NaCuI6 (P-1)

This crystal was derived from NaAuI6 (P-1; itself a constructed crystal) by replacing Au by Cu.

How was it computed?
The geometry is from HSE06 (our DFT code, 420 eV cutoff) under symmetry constraints. Values from r2SCAN (our DFT code), r2SCAN+SOC (our DFT code) and PBEsol+U (VASP; U = 7 eV on Cu d) follow a separate relaxation.

Computing times, on virtual CPUs of a shared AMD EPYC server
Method | k-points | One run
HSE06 (our DFT code) | 5×3×2 | 90 s on 2 CPUs
r2SCAN (our DFT code) | 6×4×3 | 2.2 min on 1 CPU
PBEsol+U (VASP) | 6×4×3 | not given
r2SCAN+SOC (our DFT code) | 6×4×3 | 78 s on 4 CPUs
PBEsol+DMFT (w2dynamics) | 8×4×4 | not given
One run is the wall time to compute the 8-atom cell from scratch, at fixed geometry with those k-points, plus any analysis of its bands, orbitals and charges, which differs between methods. Semilocal runs correct the energies, forces and stresses of HSE06 (our DFT code) for a coarse k-mesh, and a single run's time leaves them out. DMFT's k-points and times are for primitive cells, which can have fewer atoms, and one run covers its bands and all the iterations of its loop.

The formation energy's elemental references include the I2 molecule.

Where are the atoms?
data_NaCuI6
_symmetry_space_group_name_H-M 'P-1'
_symmetry_Int_Tables_number 2
_cell_length_a 4.711
_cell_length_b 7.571
_cell_length_c 10.319
_cell_angle_alpha 94.45
_cell_angle_beta 100.65
_cell_angle_gamma 91.33
loop_
_atom_site_label
_atom_site_fract_x
_atom_site_fract_y
_atom_site_fract_z
Na1 0 0 0
I1 0.1034 0.3269 0.833
I2 0.4104 0.1011 0.5983
I3 0.5486 0.2428 0.1481
Cu1 0.5 0.5 0

Na has 6 I at 3.20 to 3.34 Å; Cu has 4 I at 2.55 to 2.56 Å.

What does the calculation predict?
Property | HSE06 | r2SCAN | r2SCAN+SOC | PBEsol+U
Band gap (eV) | 0.87 | 0.41 | 0.37 | 0.18
Formation energy (eV/atom) | −0.461 | −0.555 | −0.556 | n/a
Volume per atom (Å³) | 45.04 | 42.83 | 43.15 | 38.74
Bulk modulus (GPa) | 5 | 7 | n/a | n/a
Harmonic-mean electron mass (m_e) | n/a | 1.363 | 1.129 | n/a
Harmonic-mean hole mass (m_e) | n/a | 1.22 | 1.60 | n/a

In HSE06 the gap is indirect. Local-orbital rev-vdW-DF2 in the program CP2K has no result, as it relaxes the parent to another structure. Dynamical mean-field theory (PBEsol+DMFT in w2dynamics; U = 9.4 eV and J = 0.98 eV on Cu d; a static U of 3 eV on I p) describes the paramagnet at 600 K. Such results depend on U and J, and a gap is typically 0.6 eV off. The paramagnet is an insulator, whose states are 0% Cu d just below the gap and 5% just above. It has a gap of about 0.5 eV and no large unscreened d moment.

What is known of its stability?
At 0 K, PBEsol in our DFT code finds no imaginary vibration at the zone centre.